Crystal record: LuPt3Ge (P4mm)

LuPt3Ge was built from YPt3Ge (P4mm; itself a constructed crystal) by replacing Y by Lu.

Structure relaxed by r2SCAN in our DFT code. Relaxed separately: the hybrid HSE06 (our DFT code), PBEsol (our DFT code) and the machine-learned potential MACE-MPA-0.

Computing times, on virtual CPUs of a shared AMD EPYC server
Method | k-points | One run
r2SCAN (our DFT code) | 10×10×7 | 66 s on 1 CPU
r2SCAN (VASP) | 10×10×7 | not given
PBEsol (our DFT code) | 10×10×7 | 64 s on 1 CPU
r2SCAN+rVV10 (VASP) | 10×10×7 | not given
r2SCAN-L (VASP) | 10×10×7 | not given
HSE06 (our DFT code) | 8×8×6 | 58 s on 4 CPUs
HSE12s (our DFT code) | 8×8×6 | 59 s on 4 CPUs
MACE-MPA-0 | n/a | under 1 s on 1 CPU
One run is the wall time to compute the 5-atom cell from scratch, at fixed geometry with those k-points, plus any analysis of its bands, orbitals and charges, which differs between methods.

HSE06 tends to make a metal's bands too wide and its moments too large, so a GGA is often nearer to measurement. The density of states is a broadened average over interpolated bands, and can be 20% or more from the value at the Fermi level itself.

data_LuPt3Ge
_symmetry_space_group_name_H-M 'P4mm'
_symmetry_Int_Tables_number 99
_cell_length_a 3.991
_cell_length_b 3.991
_cell_length_c 5.808
_cell_angle_alpha 90
_cell_angle_beta 90
_cell_angle_gamma 90
loop_
_atom_site_label
_atom_site_fract_x
_atom_site_fract_y
_atom_site_fract_z
Ge1 0.5 0.5 0.6695
Lu1 0 0 0.0292
Pt1 0.5 0.5 0.074
Pt2 0 0.5 0.4144

Formation energy (eV/atom): r2SCAN gives −0.955, HSE06 gives −1.046, PBEsol gives −0.872, MACE-MPA-0 gives −0.878
Volume per atom (Å³): r2SCAN gives 18.50, HSE06 gives 18.46, PBEsol gives 18.20, MACE-MPA-0 gives 18.98
Bulk modulus (GPa): r2SCAN gives 133, HSE06 gives 137, PBEsol gives 137, MACE-MPA-0 gives 73
Density of states at E_F (states/eV per atom): r2SCAN gives 0.35, HSE06 gives 0.31, PBEsol gives 0.36
Shear modulus (GPa): r2SCAN gives 49, PBEsol gives 49, MACE-MPA-0 gives 22
Debye temperature from elasticity (K): r2SCAN gives 229, PBEsol gives 228, MACE-MPA-0 gives 153

It has no band gap in r2SCAN. It has none in HSE06 or HSE12s either. Local-orbital rev-vdW-DF2 in the program CP2K has no result, as it failed a test of convergence.

At 0 K, PBEsol finds no imaginary vibration at the zone centre.